Relaxed structures from a DFT study of interstitial Na at the inversion domain boundary of the type IDB* on (10-10) in ZnO (P63mc)

They can include metastable forms and reference structures, such as a clean host or a free molecule. Learned potentials proposed many of the starting structures, and made any amorphous part.

A guest at one site (NaO144Zn144, charge +1), relaxed in r2SCAN:
289
Lattice="9.7068 0 0 0 10.4233 0 0 0 33.7427" pbc="T T T"
Zn 3.24 0.003 0.849
Zn 6.467 0.003 0.849
Zn 0 5.215 0.838
Zn 3.233 5.211 0.831
Zn 6.474 5.211 0.831
Zn 0 10.419 0.845
O 0 3.238 0.866
O 3.231 3.234 0.869
O 6.476 3.234 0.869
O 0 8.443 0.859
O 3.236 8.45 0.852
O 6.471 8.45 0.852
O 1.617 0.629 1.791
O 4.853 0.629 1.804
O 8.09 0.629 1.791
Zn 1.612 2.606 1.788
Zn 4.853 2.605 1.78
Zn 8.095 2.606 1.788
O 1.619 5.84 1.784
O 4.853 5.843 1.766
O 8.088 5.84 1.784
Zn 1.624 7.817 1.765
Zn 4.853 7.821 1.765
Zn 8.083 7.817 1.765
Zn 1.629 0.028 3.64
Zn 8.078 0.028 3.64
Zn 1.63 5.165 3.618
Zn 4.853 5.194 3.603
Zn 8.077 5.165 3.618
O 1.615 8.469 3.649
O 4.853 8.463 3.639
O 8.092 8.469 3.649
Zn 4.853 0.015 3.662
O 1.605 3.196 3.684
O 4.853 3.222 3.664
O 8.102 3.196 3.684
O 0 5.794 4.533
O 3.237 5.853 4.538
O 6.47 5.853 4.538
Zn 0 7.748 4.462
Zn 3.238 7.832 4.549
Zn 6.469 7.832 4.549
O 0 0.619 4.632
O 3.232 0.625 4.626
O 6.475 0.625 4.626
Zn 3.235 2.605 4.602
Zn 6.472 2.605 4.602
Zn 0 2.635 4.684
Zn 0 10.046 6.256
O 3.29 3.297 6.444
O 6.417 3.297 6.444
Zn 3.32 5.341 6.391
Zn 6.387 5.341 6.391
Zn 0 5.54 6.446
O 3.272 8.384 6.44
O 6.435 8.384 6.44
O 0 3.339 6.524
O 0 8.063 6.451
Zn 3.244 10.419 6.474
Zn 6.462 10.419 6.473
O 4.853 0.601 7.402
Zn 4.853 2.639 7.381
O 4.853 5.832 7.437
Zn 4.853 7.853 7.421
Zn 1.712 3.51 7.521
Zn 7.995 3.51 7.521
O 1.665 5.547 7.478
O 8.042 5.547 7.478
Zn 1.665 8.218 7.507
Zn 8.042 8.218 7.507
O 1.556 10.408 7.481
O 8.151 10.408 7.481
Na 0 1.587 7.829
O 1.594 2.595 9.257
O 8.113 2.595 9.257
Zn 1.726 0.533 9.375
Zn 7.981 0.533 9.375
Zn 4.853 0.639 9.371
O 4.853 2.659 9.355
Zn 4.853 5.81 9.399
Zn 1.621 5.902 9.415
Zn 8.086 5.902 9.415
O 4.853 7.847 9.384
O 1.621 7.877 9.405
O 8.085 7.877 9.405
O 0 0.085 10.243
O 3.285 0.003 10.331
O 6.422 0.003 10.331
Zn 0 3.245 10.303
Zn 3.218 3.228 10.272
Zn 6.489 3.228 10.272
O 0 5.216 10.28
O 3.224 5.208 10.293
O 6.483 5.208 10.293
Zn 3.267 8.445 10.338
Zn 6.44 8.445 10.338
Zn 0 8.523 10.319
O 0 2.626 12.139
O 3.225 2.621 12.134
O 6.482 2.621 12.134
Zn 3.242 0.649 12.211
Zn 6.465 0.649 12.211
Zn 0 0.651 12.156
Zn 3.236 5.841 12.181
Zn 6.471 5.841 12.181
Zn 0 5.863 12.17
O 0 7.841 12.15
O 3.237 7.818 12.182
O 6.47 7.818 12.182
O 1.609 0.011 13.079
O 4.854 0.005 13.111
O 8.098 0.011 13.079
Zn 4.854 3.239 13.083
Zn 1.617 3.25 13.1
Zn 8.09 3.25 13.1
O 1.611 5.224 13.086
O 4.854 5.213 13.089
O 8.096 5.224 13.086
Zn 1.616 8.456 13.112
Zn 4.854 8.45 13.127
Zn 8.091 8.456 13.112
O 1.617 2.612 14.946
O 4.854 2.614 14.939
O 8.09 2.612 14.946
Zn 1.614 0.635 14.968
Zn 4.854 0.638 14.991
Zn 8.093 0.635 14.968
Zn 1.616 5.848 14.971
Zn 4.854 5.842 14.973
Zn 8.091 5.848 14.971
O 1.616 7.825 14.96
O 4.854 7.819 14.973
O 8.091 7.825 14.96
O 0 0.006 15.886
O 3.23 0.006 15.887
O 6.477 0.006 15.887
Zn 0 3.24 15.897
Zn 3.236 3.239 15.893
Zn 6.471 3.239 15.893
O 0 5.216 15.885
O 3.233 5.215 15.884
O 6.474 5.215 15.884
Zn 0 8.453 15.907
Zn 3.233 8.451 15.907
Zn 6.474 8.451 15.907
O 0 2.612 17.75
O 3.236 2.612 17.747
O 6.471 2.612 17.747
Zn 0 0.635 17.766
Zn 3.233 0.635 17.767
Zn 6.474 0.635 17.767
Zn 0 5.845 17.765
Zn 3.235 5.845 17.764
Zn 6.472 5.845 17.764
O 0 7.822 17.759
O 3.235 7.822 17.759
O 6.473 7.822 17.759
O 1.617 0.006 18.685
O 4.854 0.007 18.681
O 8.09 0.006 18.685
Zn 1.619 3.241 18.69
Zn 4.854 3.241 18.69
Zn 8.089 3.241 18.69
O 1.618 5.217 18.683
O 4.854 5.217 18.681
O 8.089 5.217 18.683
Zn 1.617 8.453 18.698
Zn 4.854 8.453 18.695
Zn 8.09 8.453 18.698
O 1.618 2.616 20.55
O 4.854 2.616 20.549
O 8.089 2.616 20.55
Zn 1.618 0.639 20.561
Zn 4.854 0.638 20.558
Zn 8.09 0.639 20.561
Zn 1.618 5.849 20.559
Zn 4.854 5.85 20.557
Zn 8.089 5.849 20.559
O 1.618 7.827 20.556
O 4.854 7.827 20.554
O 8.089 7.827 20.556
O 0 0.014 21.481
O 3.236 0.014 21.48
O 6.471 0.014 21.48
Zn 0 3.251 21.479
Zn 3.236 3.251 21.479
Zn 6.471 3.251 21.479
O 0 5.225 21.479
O 3.236 5.225 21.479
O 6.471 5.225 21.479
Zn 0 8.463 21.484
Zn 3.236 8.463 21.483
Zn 6.471 8.463 21.483
O 0 2.621 23.346
O 3.236 2.621 23.346
O 6.471 2.621 23.346
O 0 7.832 23.349
O 3.236 7.832 23.348
O 6.471 7.832 23.348
Zn 0 0.642 23.36
Zn 3.236 0.642 23.358
Zn 6.471 0.642 23.358
Zn 0 5.853 23.357
Zn 3.236 5.853 23.357
Zn 6.471 5.853 23.357
O 1.618 0.041 24.264
O 4.854 0.041 24.264
O 8.089 0.041 24.264
Zn 1.618 3.224 24.256
Zn 4.854 3.224 24.257
Zn 8.089 3.224 24.256
O 1.618 5.252 24.262
O 4.854 5.252 24.262
O 8.089 5.252 24.262
Zn 1.618 8.437 24.258
Zn 4.854 8.437 24.258
Zn 8.089 8.437 24.258
Zn 1.618 0.017 26.231
Zn 4.854 0.017 26.231
Zn 8.089 0.017 26.231
O 1.618 3.2 26.224
O 4.854 3.2 26.224
O 8.089 3.2 26.224
Zn 1.618 5.228 26.228
Zn 4.854 5.228 26.229
Zn 8.089 5.228 26.228
O 1.618 8.412 26.224
O 4.854 8.412 26.224
O 8.089 8.412 26.224
O 0 0.62 27.141
O 3.236 0.62 27.141
O 6.471 0.62 27.141
Zn 0 2.599 27.129
Zn 3.236 2.599 27.13
Zn 6.471 2.599 27.13
O 0 5.832 27.137
O 3.236 5.832 27.138
O 6.471 5.832 27.138
Zn 0 7.811 27.128
Zn 3.236 7.811 27.129
Zn 6.471 7.811 27.129
O 0 3.227 29.009
O 3.236 3.227 29.01
O 6.471 3.227 29.01
Zn 0 5.2 29.002
Zn 3.235 5.201 29.004
Zn 6.472 5.201 29.004
O 0 8.44 29.006
O 3.235 8.44 29.007
O 6.472 8.44 29.007
Zn 0 10.413 29.007
Zn 3.236 10.413 29.007
Zn 6.471 10.413 29.007
O 1.618 0.625 29.937
O 4.854 0.626 29.937
O 8.089 0.625 29.937
Zn 1.618 2.602 29.93
Zn 4.854 2.603 29.932
Zn 8.089 2.602 29.93
O 1.617 5.837 29.931
O 4.854 5.837 29.931
O 8.09 5.837 29.931
Zn 1.618 7.815 29.927
Zn 4.854 7.814 29.926
Zn 8.09 7.815 29.927
Zn 1.619 0.001 31.796
Zn 4.853 0.001 31.795
Zn 8.088 0.001 31.796
O 1.617 3.233 31.808
O 4.853 3.234 31.81
O 8.09 3.233 31.808
Zn 1.616 5.21 31.788
Zn 4.853 5.21 31.788
Zn 8.091 5.21 31.788
O 1.617 8.448 31.802
O 4.853 8.448 31.801
O 8.09 8.448 31.802
O 0 0.63 32.737
O 3.236 0.631 32.738
O 6.471 0.631 32.738
Zn 0 2.607 32.729
Zn 3.234 2.607 32.729
Zn 6.473 2.607 32.729
O 0 5.842 32.729
O 3.234 5.842 32.724
O 6.473 5.842 32.724
Zn 0 7.819 32.719
Zn 3.236 7.819 32.716
Zn 6.471 7.819 32.716

A guest at one site (NaO144Zn144, charge +1), relaxed in r2SCAN:
289
Lattice="9.7068 0 0 0 10.4233 0 0 0 33.7427" pbc="T T T"
Zn 0.002 5.284 0.609
O 0.002 3.205 0.865
O 3.247 3.181 0.864
O 6.463 3.181 0.864
Zn 3.226 5.159 0.876
Zn 6.484 5.159 0.876
O 0.002 8.343 0.854
O 3.231 8.363 0.879
O 6.479 8.364 0.879
Zn 0.002 10.328 0.856
Zn 3.249 10.34 0.86
Zn 6.461 10.34 0.86
O 1.617 0.527 1.811
O 8.093 0.527 1.811
O 4.855 0.573 1.801
Zn 1.682 2.47 1.759
Zn 4.855 2.549 1.802
Zn 8.028 2.47 1.759
O 1.57 5.729 1.839
O 8.14 5.73 1.839
O 4.855 5.774 1.826
Zn 1.618 7.735 1.805
Zn 8.093 7.735 1.804
Zn 4.855 7.758 1.81
Na 0.001 4.266 2.731
O 1.619 3.208 3.673
O 4.854 3.178 3.678
O 8.09 3.208 3.673
Zn 4.854 5.146 3.687
O 1.626 8.352 3.681
O 4.854 8.434 3.661
O 8.083 8.352 3.681
Zn 1.624 10.338 3.689
Zn 8.085 10.337 3.689
Zn 4.854 10.412 3.68
Zn 1.819 5.285 3.816
Zn 7.89 5.285 3.816
O 0.001 0.539 4.613
O 3.226 0.58 4.615
O 6.482 0.58 4.615
Zn 3.23 2.552 4.617
Zn 6.479 2.552 4.617
O 0.001 5.739 4.56
Zn 0.001 7.742 4.615
Zn 3.272 7.848 4.649
Zn 6.436 7.848 4.649
Zn 0.001 2.479 4.689
O 3.347 5.865 4.717
O 6.362 5.865 4.716
Zn 3.235 0.001 6.523
Zn 6.471 0.001 6.523
O 0 3.209 6.487
O 3.234 3.216 6.472
O 6.472 3.215 6.472
Zn 0 5.189 6.498
O 0 8.399 6.465
O 3.241 8.445 6.508
O 6.465 8.445 6.508
Zn 0 10.377 6.526
Zn 3.257 5.188 6.593
Zn 6.449 5.188 6.592
O 1.609 0.595 7.409
O 4.853 0.603 7.413
O 8.097 0.595 7.409
Zn 1.623 2.623 7.416
Zn 4.853 2.624 7.408
Zn 8.083 2.623 7.416
O 1.606 5.802 7.406
O 8.1 5.802 7.406
Zn 1.619 7.834 7.411
Zn 4.853 7.847 7.442
Zn 8.087 7.834 7.411
O 4.853 5.815 7.478
Zn 1.614 0.644 9.395
Zn 4.852 0.647 9.399
Zn 8.089 0.644 9.395
O 1.617 2.672 9.365
O 4.851 2.676 9.362
O 8.086 2.672 9.365
Zn 1.611 5.856 9.397
Zn 8.092 5.856 9.397
O 1.615 7.881 9.363
O 4.851 7.895 9.392
O 8.088 7.881 9.363
Zn 4.852 5.873 9.452
O 3.231 0.046 10.29
O 6.472 0.046 10.29
O 9.705 0.038 10.29
Zn 3.235 3.273 10.291
Zn 6.468 3.273 10.291
Zn 9.705 3.272 10.29
O 3.222 5.252 10.302
O 6.481 5.252 10.302
O 9.705 5.25 10.293
Zn 3.225 8.492 10.299
Zn 6.478 8.492 10.299
Zn 9.705 8.483 10.291
Zn 3.233 0.675 12.175
Zn 6.469 0.675 12.175
Zn 9.704 0.673 12.173
O 3.233 2.649 12.154
O 6.469 2.649 12.154
O 9.704 2.647 12.152
Zn 3.228 5.887 12.185
Zn 6.474 5.887 12.185
Zn 9.704 5.885 12.176
O 3.23 7.86 12.159
O 6.472 7.86 12.159
O 9.704 7.859 12.153
O 1.615 0.039 13.085
O 4.851 0.039 13.084
O 8.087 0.039 13.085
Zn 1.614 3.271 13.094
Zn 4.851 3.274 13.094
Zn 8.087 3.271 13.094
O 1.612 5.249 13.091
O 8.09 5.249 13.091
O 4.851 5.252 13.086
Zn 1.613 8.485 13.098
Zn 4.851 8.485 13.095
Zn 8.089 8.485 13.098
Zn 1.615 0.665 14.963
Zn 4.851 0.665 14.961
Zn 8.087 0.665 14.963
O 1.615 2.641 14.953
O 4.851 2.642 14.952
O 8.087 2.641 14.953
Zn 1.614 5.877 14.966
Zn 4.851 5.877 14.964
Zn 8.088 5.877 14.966
O 1.615 7.853 14.955
O 4.851 7.854 14.953
O 8.088 7.853 14.955
O 3.233 0.035 15.884
O 6.469 0.035 15.883
O 9.704 0.035 15.884
Zn 3.233 3.269 15.889
Zn 6.469 3.269 15.889
Zn 9.704 3.269 15.89
O 3.233 5.246 15.884
O 6.469 5.246 15.884
O 9.704 5.246 15.887
Zn 3.233 8.481 15.89
Zn 6.469 8.481 15.89
Zn 9.704 8.482 15.893
Zn 3.234 0.664 17.755
Zn 6.469 0.664 17.755
Zn 9.705 0.664 17.755
O 3.234 2.641 17.752
O 6.47 2.641 17.752
O 9.705 2.641 17.752
Zn 3.234 5.876 17.755
Zn 6.469 5.876 17.755
Zn 9.705 5.876 17.757
O 3.234 7.853 17.753
O 6.47 7.853 17.753
O 9.705 7.853 17.754
O 1.616 0.037 18.683
O 4.852 0.037 18.682
O 8.087 0.037 18.683
Zn 1.616 3.271 18.682
Zn 4.852 3.271 18.682
Zn 8.087 3.271 18.682
O 1.616 5.248 18.682
O 4.852 5.248 18.682
O 8.087 5.248 18.682
Zn 1.616 8.484 18.683
Zn 4.852 8.484 18.683
Zn 8.087 8.484 18.683
Zn 1.617 0.669 20.549
Zn 4.853 0.669 20.549
Zn 8.089 0.669 20.549
Zn 1.616 5.881 20.548
Zn 4.853 5.88 20.548
Zn 8.089 5.881 20.548
O 1.617 2.646 20.55
O 4.853 2.646 20.55
O 8.089 2.646 20.55
O 1.617 7.858 20.551
O 4.853 7.858 20.551
O 8.089 7.858 20.551
O -0.001 0.044 21.481
O 3.235 0.044 21.48
O 6.471 0.044 21.48
Zn -0.001 3.282 21.47
Zn 3.235 3.282 21.469
Zn 6.471 3.282 21.469
O -0.001 5.256 21.48
O 3.235 5.255 21.477
O 6.471 5.255 21.477
Zn -0.001 8.494 21.471
Zn 3.235 8.494 21.469
Zn 6.471 8.494 21.469
Zn 3.235 0.671 23.349
Zn 6.473 0.671 23.349
O 3.235 2.65 23.343
O 6.473 2.649 23.344
O 0.001 2.65 23.345
Zn 0 5.884 23.349
Zn 3.235 5.884 23.346
Zn 6.473 5.884 23.346
O 0.001 7.863 23.347
O 3.235 7.863 23.345
O 6.473 7.863 23.345
Zn 0 0.671 23.351
Zn 1.618 3.254 24.246
Zn 4.854 3.251 24.242
Zn 8.09 3.254 24.246
Zn 1.618 8.467 24.247
Zn 4.854 8.468 24.242
Zn 8.09 8.467 24.247
O 1.618 0.071 24.268
O 4.854 0.072 24.265
O 8.09 0.071 24.268
O 1.619 5.281 24.262
O 4.854 5.278 24.254
O 8.089 5.281 24.262
Zn 1.62 0.036 26.226
Zn 4.855 0.036 26.223
Zn 8.091 0.036 26.226
O 1.62 3.219 26.223
O 4.856 3.217 26.219
O 8.091 3.219 26.223
Zn 1.621 5.248 26.22
Zn 4.856 5.247 26.209
Zn 8.09 5.248 26.22
O 1.621 8.431 26.223
O 4.856 8.432 26.217
O 8.091 8.431 26.223
O 0.002 0.632 27.148
O 3.239 0.631 27.148
O 6.472 0.631 27.148
Zn 0.002 2.612 27.117
Zn 3.239 2.61 27.115
Zn 6.472 2.61 27.115
O 0.002 5.845 27.135
O 3.243 5.845 27.135
O 6.468 5.845 27.135
Zn 0.002 7.824 27.116
Zn 3.24 7.825 27.114
Zn 6.471 7.825 27.114
O 0.003 3.225 29.011
O 3.241 3.22 29.009
O 6.471 3.22 29.009
Zn 0.003 5.199 28.987
Zn 3.255 5.193 28.982
Zn 6.457 5.192 28.982
O 0.003 8.434 29.01
O 3.246 8.435 29.006
O 6.466 8.435 29.006
Zn 0.003 10.407 29.002
Zn 3.242 10.408 29.002
Zn 6.47 10.408 29.002
O 1.621 0.612 29.942
O 8.091 0.612 29.942
Zn 1.621 2.587 29.916
Zn 4.856 2.585 29.923
Zn 8.091 2.587 29.915
O 1.633 5.827 29.905
O 8.079 5.827 29.905
Zn 1.627 7.804 29.909
Zn 4.856 7.8 29.927
Zn 8.085 7.804 29.909
O 4.856 0.608 29.953
O 4.856 5.82 29.955
Zn 1.664 5.166 31.734
Zn 8.048 5.166 31.734
O 1.62 3.195 31.812
O 4.856 3.205 31.809
O 8.091 3.195 31.812
Zn 4.856 5.181 31.808
O 1.641 8.428 31.795
O 4.856 8.405 31.819
O 8.071 8.428 31.795
Zn 1.63 10.405 31.793
Zn 4.856 10.384 31.801
Zn 8.082 10.405 31.793
O 0.002 5.856 32.576
Zn 0.002 2.555 32.726
Zn 3.245 2.561 32.72
Zn 6.466 2.561 32.72
Zn 0.002 7.843 32.672
Zn 3.237 7.772 32.729
Zn 6.474 7.772 32.729
O 0.002 0.577 32.756
O 3.241 0.585 32.759
O 6.47 0.585 32.759
O 3.228 5.791 32.762
O 6.483 5.791 32.762

A guest at one site (NaO144Zn144, charge +1), relaxed in r2SCAN:
289
Lattice="9.7068 0 0 0 10.4233 0 0 0 33.7427" pbc="T T T"
Zn 3.278 5.171 0.785
Zn 9.66 5.171 0.785
O 3.255 8.433 0.849
O 9.683 8.433 0.849
Zn 3.243 10.41 0.847
Zn 9.695 10.41 0.847
O 3.234 3.2 0.863
O 6.469 3.21 0.862
O 9.704 3.2 0.863
Zn 6.469 5.187 0.864
O 6.469 8.41 0.874
Zn 6.469 10.388 0.857
O 1.616 5.865 1.621
Zn 1.616 7.853 1.725
O 1.616 0.583 1.81
O 4.854 0.591 1.815
O 8.084 0.591 1.815
Zn 1.616 2.561 1.776
Zn 4.858 2.567 1.772
Zn 8.08 2.567 1.772
O 4.84 5.798 1.815
O 8.098 5.798 1.815
Zn 4.851 7.778 1.786
Zn 8.087 7.778 1.786
Zn 1.616 5.309 3.4
O 1.616 3.22 3.655
O 4.859 3.192 3.658
O 8.079 3.192 3.658
Zn 4.836 5.171 3.676
Zn 8.102 5.171 3.676
O 1.616 8.352 3.652
O 4.845 8.374 3.678
O 8.093 8.374 3.678
Zn 1.616 10.337 3.655
Zn 4.861 10.35 3.661
Zn 8.077 10.35 3.661
Zn 3.29 2.479 4.544
Zn 9.648 2.48 4.544
O 0.002 0.539 4.611
O 3.229 0.539 4.611
O 6.469 0.583 4.597
Zn 6.469 2.555 4.584
O 0.05 5.743 4.636
O 3.181 5.743 4.636
O 6.469 5.784 4.615
Zn 3.233 7.744 4.601
Zn 9.705 7.744 4.601
Zn 6.469 7.765 4.608
Na 1.616 4.293 5.511
Zn 6.469 0.007 6.482
O 0.003 3.227 6.464
O 3.229 3.227 6.464
O 6.469 3.191 6.462
Zn 6.469 5.161 6.481
O 3.242 8.375 6.477
O 9.696 8.375 6.477
O 6.469 8.451 6.46
Zn 3.233 10.363 6.499
Zn 9.706 10.363 6.499
Zn 3.417 5.303 6.636
Zn 9.521 5.303 6.636
O 1.616 0.541 7.419
O 4.841 0.57 7.403
O 8.097 0.57 7.403
Zn 4.845 2.594 7.384
Zn 8.093 2.594 7.384
O 1.616 5.738 7.363
Zn 1.616 7.81 7.394
Zn 4.886 7.904 7.441
Zn 8.052 7.904 7.441
Zn 1.616 2.536 7.454
O 4.963 5.863 7.49
O 7.975 5.863 7.489
O 4.85 2.666 9.341
O 8.087 2.666 9.341
O 1.615 7.855 9.346
Zn 1.615 0.613 9.414
Zn 4.848 0.638 9.389
Zn 8.089 0.638 9.389
O 1.615 2.647 9.384
Zn 1.615 5.833 9.376
O 4.856 7.911 9.389
O 8.081 7.911 9.389
Zn 4.875 5.896 9.469
Zn 8.062 5.896 9.469
O 3.238 0.031 10.295
O 9.7 0.031 10.295
O 6.469 0.06 10.293
Zn 3.245 3.267 10.287
Zn 6.469 3.26 10.277
Zn 9.692 3.267 10.286
O 3.233 5.249 10.28
O 6.469 5.24 10.342
O 9.704 5.249 10.28
Zn 0.012 8.479 10.297
Zn 3.218 8.479 10.297
Zn 6.469 8.513 10.328
O 3.236 2.646 12.147
O 6.468 2.65 12.147
O 9.701 2.646 12.147
Zn 3.235 0.672 12.18
Zn 6.468 0.679 12.184
Zn 9.702 0.672 12.18
Zn 0.002 5.877 12.177
Zn 3.228 5.877 12.177
Zn 6.468 5.883 12.22
O 0.001 7.851 12.154
O 3.229 7.851 12.154
O 6.468 7.856 12.171
O 1.615 0.035 13.083
O 4.851 0.035 13.087
O 8.086 0.035 13.087
Zn 1.615 3.264 13.092
Zn 4.852 3.268 13.096
Zn 8.085 3.268 13.096
O 1.615 5.241 13.085
O 4.84 5.246 13.095
O 8.097 5.246 13.095
Zn 1.615 8.481 13.102
Zn 4.844 8.482 13.104
Zn 8.093 8.482 13.104
O 1.615 2.636 14.948
Zn 1.615 0.659 14.966
Zn 4.85 0.66 14.968
Zn 8.086 0.66 14.968
O 4.851 2.636 14.951
O 8.086 2.636 14.951
Zn 1.615 5.869 14.967
Zn 4.846 5.872 14.976
Zn 8.09 5.872 14.976
O 1.615 7.846 14.954
O 4.848 7.848 14.957
O 8.088 7.848 14.957
O 3.232 0.029 15.883
O 6.468 0.029 15.884
O 9.705 0.029 15.883
Zn 3.232 3.262 15.892
Zn 6.468 3.264 15.893
Zn 9.705 3.262 15.892
O 0 5.239 15.888
O 3.229 5.239 15.888
O 6.468 5.241 15.884
Zn 3.231 8.476 15.898
Zn 6.468 8.475 15.895
Zn 9.706 8.476 15.898
Zn 3.232 0.657 17.759
Zn 6.468 0.657 17.76
Zn 9.704 0.657 17.759
O 3.232 2.634 17.75
O 6.468 2.634 17.751
O 9.704 2.634 17.75
Zn 3.231 5.868 17.762
Zn 6.468 5.868 17.76
Zn 9.705 5.868 17.762
O 3.232 7.845 17.754
O 6.468 7.846 17.753
O 9.704 7.845 17.754
O 1.615 0.029 18.682
O 4.85 0.029 18.682
O 8.086 0.029 18.682
Zn 1.615 3.263 18.686
Zn 4.85 3.263 18.686
Zn 8.086 3.263 18.686
O 1.615 5.239 18.684
O 4.85 5.24 18.682
O 8.086 5.24 18.682
Zn 1.615 8.476 18.689
Zn 4.851 8.475 18.688
Zn 8.086 8.475 18.688
O 1.615 2.637 20.55
O 4.85 2.637 20.549
O 8.086 2.637 20.549
Zn 1.615 0.66 20.554
Zn 4.85 0.66 20.553
Zn 8.086 0.66 20.553
Zn 1.615 5.872 20.554
Zn 4.85 5.871 20.553
Zn 8.086 5.871 20.553
O 1.615 7.849 20.552
O 4.85 7.849 20.551
O 8.086 7.849 20.551
O 3.233 0.035 21.479
O 6.468 0.034 21.478
O 9.704 0.035 21.479
Zn 3.233 3.272 21.474
Zn 6.468 3.272 21.473
Zn 9.704 3.272 21.474
O 3.233 5.246 21.478
O 6.468 5.246 21.477
O 9.704 5.246 21.478
Zn 3.233 8.484 21.475
Zn 6.468 8.484 21.474
Zn 9.704 8.484 21.475
O 3.232 2.64 23.344
O 6.468 2.64 23.343
O 9.705 2.64 23.344
O 3.232 7.853 23.345
O 6.468 7.853 23.345
O 9.704 7.853 23.345
Zn 3.232 0.661 23.353
Zn 6.468 0.661 23.353
Zn 9.704 0.661 23.353
Zn 3.232 5.874 23.352
Zn 6.468 5.873 23.351
Zn 9.705 5.874 23.352
Zn 1.615 3.244 24.25
Zn 4.85 3.243 24.248
Zn 8.086 3.243 24.248
Zn 4.85 8.457 24.249
Zn 8.086 8.457 24.249
O 1.615 0.061 24.265
O 4.85 0.061 24.263
O 8.086 0.061 24.263
O 1.615 5.271 24.262
O 4.85 5.27 24.259
O 8.086 5.27 24.259
Zn 1.615 8.456 24.251
Zn 1.615 0.03 26.228
Zn 4.85 0.03 26.226
Zn 8.087 0.03 26.226
O 1.615 3.213 26.222
O 4.85 3.212 26.22
O 8.087 3.212 26.22
Zn 1.615 5.242 26.224
Zn 4.849 5.241 26.22
Zn 8.088 5.241 26.22
O 1.615 8.425 26.223
O 4.85 8.425 26.221
O 8.088 8.425 26.22
O 3.233 0.629 27.144
O 6.469 0.629 27.141
O 9.704 0.629 27.144
Zn 3.233 2.608 27.121
Zn 6.469 2.607 27.117
Zn 9.704 2.608 27.121
O 3.234 5.841 27.138
O 6.469 5.842 27.13
O 9.704 5.841 27.138
Zn 3.233 7.821 27.122
Zn 6.469 7.821 27.117
Zn 9.704 7.821 27.122
O 3.234 3.227 29.008
O 6.469 3.225 29.005
O 9.704 3.227 29.008
Zn 3.235 5.201 28.996
Zn 6.469 5.198 28.985
Zn 9.703 5.201 28.996
O 3.234 8.44 29.008
O 6.469 8.441 29.002
O 9.704 8.44 29.008
Zn 3.234 10.413 29.004
Zn 6.469 10.413 29.001
Zn 9.704 10.413 29.004
O 1.615 0.621 29.94
O 4.852 0.619 29.94
O 8.085 0.619 29.94
Zn 1.615 2.598 29.921
Zn 4.852 2.596 29.92
Zn 8.086 2.596 29.92
O 1.615 5.834 29.925
O 4.857 5.833 29.925
O 8.081 5.833 29.925
Zn 1.615 7.811 29.921
Zn 4.854 7.811 29.919
Zn 8.083 7.811 29.919
O 1.615 3.224 31.805
O 4.854 3.218 31.805
O 8.084 3.218 31.805
Zn 1.615 5.2 31.776
Zn 4.869 5.194 31.772
Zn 8.069 5.194 31.772
O 1.615 8.432 31.806
O 4.859 8.433 31.801
O 8.078 8.433 31.801
Zn 1.615 10.408 31.793
Zn 4.855 10.409 31.793
Zn 8.083 10.409 31.793
O 3.234 0.612 32.738
O 9.703 0.612 32.738
Zn 3.233 2.587 32.712
Zn 6.469 2.585 32.721
Zn 9.704 2.587 32.712
O 3.246 5.827 32.699
O 9.692 5.827 32.699
Zn 3.24 7.804 32.708
Zn 6.469 7.799 32.727
Zn 9.698 7.804 32.708
O 6.469 0.608 32.751
O 6.469 5.819 32.752
